Relaxed surfaces of ScHfOs2 (Fm-3m)

Miller indices refer to the conventional cell with roughly a = 6.4 Å. A slab's termination, or an adsorbate's site, needn't be the most stable one. Unless it was free, the lattice is the bulk crystal's, which may come from another functional.

A (311) slab (14 Hf, 28 Os and 14 Sc atoms), relaxed in r2SCAN:
56
Lattice="4.5534 0 0 0 15.102 0 0 0 28.5911" pbc="T T F"
Hf 0 1.209 7.596
Os 2.277 8.754 8.03
Os 0 13.801 8.204
Sc 0 11.011 8.32
Sc 2.277 3.379 8.473
Os 2.277 0.708 8.889
Os 0 8.383 8.895
Hf 0 5.574 9.474
Hf 2.277 13.063 9.478
Os 0 2.751 9.774
Os 2.277 10.288 9.864
Sc 2.277 7.52 10.437
Sc 0 15.078 10.471
Os 2.277 4.791 10.763
Os 0 12.313 10.889
Hf 2.277 2.042 11.375
Hf 0 9.647 11.435
Os 0 6.852 11.797
Os 2.277 14.396 11.872
Sc 0 4.102 12.326
Sc 2.277 11.686 12.407
Os 0 1.373 12.823
Os 2.277 8.936 12.841
Hf 2.277 6.169 13.31
Hf 0 13.725 13.361
Os 2.277 3.434 13.771
Os 0 10.982 13.856
Sc 2.277 0.686 14.296
Sc 0 8.237 14.296
Os 0 5.493 14.735
Os 2.277 13.041 14.82
Hf 0 2.75 15.23
Hf 2.277 10.306 15.281
Os 0 0 15.768
Os 2.277 7.539 15.751
Sc 2.277 4.789 16.184
Sc 0 12.373 16.265
Os 2.277 2.079 16.72
Os 0 9.623 16.794
Hf 0 6.828 17.156
Hf 2.277 14.433 17.217
Os 0 4.161 17.702
Os 2.277 11.684 17.829
Sc 0 1.397 18.12
Sc 2.277 8.955 18.155
Os 2.277 6.187 18.727
Os 0 13.724 18.817
Hf 2.277 3.412 19.113
Hf 0 10.9 19.117
Os 2.277 0.665 19.702
Os 0 8.092 19.697
Sc 2.277 13.096 20.118
Sc 0 5.464 20.271
Os 0 2.674 20.387
Os 2.277 7.721 20.561
Hf 0 0.163 20.995

A (311) slab (7 Hf, 14 Os and 7 Sc atoms), relaxed in r2SCAN with the first 10 atoms held:
28
Lattice="4.5534 0 0 -2.2767 7.551 0 0 0 28.1057" pbc="T T F"
Sc 0 0 11.869
Os 2.277 4.805 12.354
Hf 2.277 2.059 12.839
Os 0 6.865 13.325
Sc 0 4.119 13.81
Os 0 1.373 14.296
Hf 2.277 6.178 14.781
Os 2.277 3.432 15.266
Sc 2.277 0.686 15.752
Os 0 5.492 16.237
Os 2.277 4.569 7.548
Sc 0 6.736 7.873
Os 0 4.202 8.42
Hf 0 1.422 8.986
Os 2.277 6.2 9.32
Sc 2.277 3.379 9.958
Os 2.277 0.643 10.28
Hf 0 5.508 10.945
Os 0 2.722 11.308
Hf 0 2.737 16.724
Os 0 0.02 17.235
Sc 2.277 4.801 17.638
Os 2.277 2.05 18.283
Hf 0 6.8 18.647
Os 0 4.075 19.204
Sc 0 1.312 19.638
Os 2.277 6.025 19.942
Hf 2.277 3.526 20.48

A (110) slab (7 Hf, 14 Os and 7 Sc atoms), relaxed in r2SCAN:
28
Lattice="4.5534 0 0 0 6.4395 0 0 0 28.6603" pbc="T T F"
Sc 0 0 7.448
Os 2.277 1.635 7.574
Hf 0 3.22 7.605
Os 2.277 4.805 7.574
Hf 2.277 0 9.762
Os 0 1.607 9.774
Sc 2.277 3.22 9.8
Os 0 4.832 9.774
Os 2.277 1.606 12.048
Os 2.277 4.834 12.048
Sc 0 0 12.059
Hf 0 3.22 12.067
Hf 2.277 0 14.33
Os 0 1.612 14.33
Sc 2.277 3.22 14.33
Os 0 4.828 14.33
Sc 0 0 16.602
Os 2.277 1.606 16.613
Hf 0 3.22 16.594
Os 2.277 4.834 16.613
Hf 2.277 0 18.898
Os 0 1.607 18.887
Sc 2.277 3.22 18.86
Os 0 4.832 18.887
Os 2.277 1.635 21.086
Hf 0 3.22 21.055
Os 2.277 4.805 21.086
Sc 0 0 21.212

A (100) slab (10 Hf, 20 Os and 10 Sc atoms), relaxed in r2SCAN with the first 16 atoms held:
40
Lattice="6.4395 0 0 0 6.4395 0 0 0 29.4889" pbc="T T F"
Os 1.61 1.61 12.33
Os 4.83 1.61 12.33
Os 1.61 4.83 12.33
Os 4.83 4.83 12.33
Sc 0 0 13.94
Hf 3.22 0 13.94
Hf 0 3.22 13.94
Sc 3.22 3.22 13.94
Os 1.61 1.61 15.549
Os 4.83 1.61 15.549
Os 1.61 4.83 15.549
Os 4.83 4.83 15.549
Hf 0 0 17.159
Sc 3.22 0 17.159
Sc 0 3.22 17.159
Hf 3.22 3.22 17.159
Sc 0 0 7.531
Sc 3.22 3.22 7.532
Hf 3.22 0 7.619
Hf 0 3.22 7.619
Os 1.61 1.61 9.012
Os 4.83 1.61 9.012
Os 1.61 4.83 9.012
Os 4.83 4.83 9.012
Hf 0 0 10.764
Sc 3.22 0 10.761
Sc 0 3.22 10.761
Hf 3.22 3.22 10.764
Os 1.566 1.566 18.797
Os 4.873 1.566 18.797
Os 1.566 4.873 18.797
Os 4.873 4.873 18.797
Sc 3.22 3.22 20.069
Hf 3.22 0 20.372
Hf 0 3.22 20.372
Sc 0 0 20.718
Os 1.968 1.968 21.961
Os 4.472 1.968 21.961
Os 1.968 4.472 21.961
Os 4.472 4.472 21.961

A (111) slab (4 Hf, 8 Os and 4 Sc atoms), relaxed in r2SCAN with the first 6 atoms held:
16
Lattice="4.5534 0 0 -2.2767 3.9434 0 0 0 28.942" pbc="T T F"
Os 2.277 1.314 12.147
Hf 0 0 13.077
Os 0 2.629 14.006
Sc 2.277 1.314 14.936
Os 0 0 15.865
Hf 0 2.629 16.795
Sc 0 0 7.555
Os 0 2.629 8.494
Hf 2.277 1.314 9.384
Os 0 0 10.264
Sc 0 2.629 11.227
Os 2.277 1.314 17.75
Sc 0 0 18.631
Os 0 2.629 19.638
Hf 2.277 1.314 20.458
Os 0 0 21.173

A (331) slab (14 Hf, 28 Os and 14 Sc atoms), relaxed in r2SCAN:
56
Lattice="4.5534 0 0 0 19.8479 0 0 0 25.3413" pbc="T T F"
Sc 0 0.097 7.614
Os 2.277 18.319 8.042
Os 0 8.167 8.121
Hf 0 16.775 8.334
Hf 2.277 6.764 8.408
Os 0 5.225 8.733
Os 2.277 15.217 8.67
Sc 2.277 3.581 8.881
Sc 0 13.573 8.887
Os 0 2.087 9.399
Os 2.277 12.023 9.387
Hf 0 10.412 9.701
Hf 2.277 0.553 9.775
Os 2.277 8.885 10.055
Os 0 18.833 10.108
Sc 0 7.301 10.519
Sc 2.277 17.257 10.477
Os 0 15.679 10.806
Os 2.277 5.73 10.866
Hf 2.277 14.094 11.133
Hf 0 4.157 11.202
Os 0 12.545 11.511
Os 2.277 2.629 11.592
Sc 2.277 10.993 11.879
Sc 0 1.065 11.978
Os 0 9.434 12.264
Os 2.277 19.344 12.32
Hf 2.277 7.835 12.671
Hf 0 17.759 12.671
Os 2.277 16.174 13.021
Os 0 6.236 13.077
Sc 0 14.604 13.364
Sc 2.277 4.676 13.462
Os 2.277 13.04 13.749
Os 0 3.124 13.83
Hf 0 11.513 14.139
Hf 2.277 1.575 14.208
Os 2.277 9.939 14.475
Os 0 19.838 14.535
Sc 0 8.368 14.822
Sc 2.277 18.26 14.864
Os 0 16.684 15.233
Os 2.277 6.785 15.286
Hf 0 5.258 15.64
Hf 2.277 15.117 15.567
Os 0 13.582 15.942
Os 2.277 3.647 15.954
Sc 0 2.097 16.455
Sc 2.277 12.088 16.46
Os 0 10.444 16.608
Os 2.277 0.452 16.672
Hf 2.277 8.905 16.933
Hf 0 18.742 17.007
Os 0 7.503 17.22
Os 2.277 17.199 17.299
Sc 0 15.573 17.728

A (210) slab (16 Hf, 32 Os and 16 Sc atoms), relaxed in r2SCAN:
64
Lattice="6.4395 0 0 0 14.3992 0 0 0 26.5194" pbc="T T F"
Sc 0 14.24 7.52
Hf 3.22 14.326 7.648
Os 1.68 12.318 8.299
Os 4.76 12.318 8.299
Os 1.27 5.515 8.493
Os 5.17 5.515 8.493
Sc 0 10.114 8.753
Sc 3.22 3.076 8.853
Hf 0 2.986 8.993
Hf 3.22 9.991 8.959
Os 1.604 0.809 9.555
Os 4.835 0.809 9.555
Os 1.43 7.831 9.568
Os 5.01 7.831 9.568
Hf 3.22 5.804 10.44
Hf 0 12.965 10.374
Sc 3.22 12.973 10.405
Sc 0 5.733 10.681
Os 1.61 10.765 11.016
Os 4.829 10.765 11.016
Os 1.625 3.61 11.075
Os 4.814 3.61 11.075
Sc 0 1.441 11.819
Hf 3.22 1.451 11.789
Sc 3.22 8.623 11.768
Hf 0 8.652 11.792
Os 1.602 13.693 12.545
Os 4.838 13.693 12.545
Os 1.632 6.491 12.63
Os 4.808 6.491 12.63
Sc 0 11.53 13.223
Hf 3.22 11.539 13.177
Hf 0 4.3 13.343
Sc 3.22 4.309 13.296
Os 1.588 9.348 13.889
Os 4.851 9.348 13.889
Os 1.618 2.146 13.975
Os 4.821 2.146 13.975
Sc 3.22 -0.001 14.7
Hf 3.22 7.187 14.727
Hf 0 14.388 14.73
Sc 0 7.217 14.751
Os 1.594 12.23 15.444
Os 4.845 12.23 15.444
Os 1.61 5.074 15.504
Os 4.83 5.074 15.504
Sc 3.22 10.106 15.839
Sc 0 2.866 16.114
Hf 3.22 2.874 16.145
Hf 0 10.035 16.079
Os 1.616 0.631 16.965
Os 4.824 0.631 16.965
Os 1.79 8.008 16.951
Os 4.649 8.008 16.951
Hf 3.22 12.853 17.526
Hf 0 5.848 17.56
Sc 0 12.764 17.666
Sc 3.22 5.725 17.766
Os 1.95 10.324 18.026
Os 4.49 10.324 18.026
Os 1.54 3.521 18.221
Os 4.9 3.521 18.221
Hf 0 1.513 18.871
Sc 3.22 1.599 18.999

A (310) slab (10 Hf, 20 Os and 10 Sc atoms), relaxed in r2SCAN:
40
Lattice="6.4395 0 0 0 10.1818 0 0 0 24.1636" pbc="T T F"
Sc 3.22 7.039 7.449
Hf 0 6.805 7.618
Os 1.946 2.505 7.736
Os 4.494 2.505 7.736
Sc 0 0.125 8.337
Hf 3.22 0.099 8.546
Os 1.769 4.991 8.465
Os 4.67 4.991 8.465
Os 1.602 8.155 9.335
Os 4.837 8.155 9.335
Hf 0 3.074 9.593
Sc 3.22 3.059 9.854
Os 1.601 1.014 10.535
Os 4.838 1.014 10.535
Sc 0 6.082 10.542
Hf 3.22 6.133 10.542
Hf 0 9.172 11.431
Sc 3.22 9.174 11.523
Os 1.588 4.08 11.673
Os 4.852 4.08 11.673
Os 1.632 7.12 12.49
Os 4.808 7.12 12.49
Sc 0 2.026 12.641
Hf 3.22 2.028 12.733
Os 1.619 0.004 13.628
Os 4.821 0.004 13.628
Hf 0 5.067 13.622
Sc 3.22 5.118 13.622
Sc 0 8.141 14.309
Hf 3.22 8.126 14.571
Os 1.618 3.045 14.829
Os 4.822 3.045 14.829
Hf 0 0.919 15.617
Os 1.451 6.209 15.698
Os 4.989 6.209 15.698
Sc 3.22 0.893 15.827
Os 1.274 8.695 16.427
Os 5.165 8.695 16.427
Hf 3.22 4.395 16.545
Sc 0 4.161 16.715

A (211) slab (8 Hf, 16 Os and 8 Sc atoms), relaxed in r2SCAN:
32
Lattice="4.5534 0 0 0 11.1536 0 0 0 24.2012" pbc="T T F"
Sc 2.277 3.766 7.504
Hf 2.277 9.335 7.63
Os 2.277 0.937 7.718
Os 2.277 6.578 7.723
Sc 0 0.023 8.799
Os 0 2.799 8.762
Hf 0 5.578 8.846
Os 0 8.368 8.775
Hf 2.277 1.862 10.144
Os 2.277 4.638 10.114
Os 2.277 10.211 10.127
Sc 2.277 7.426 10.166
Os 0 0.919 11.435
Sc 0 3.707 11.419
Os 0 6.495 11.439
Hf 0 9.303 11.432
Sc 2.277 0.01 12.782
Os 2.277 2.799 12.766
Hf 2.277 5.569 12.769
Os 2.277 8.377 12.762
Sc 0 7.445 14.035
Hf 0 1.856 14.057
Os 0 4.661 14.074
Os 0 10.234 14.087
Os 2.277 0.919 15.439
Sc 2.277 3.695 15.402
Os 2.277 6.503 15.427
Hf 2.277 9.293 15.355
Os 0 2.781 16.484
Os 0 8.293 16.478
Hf 0 5.537 16.571
Sc 0 11.105 16.697
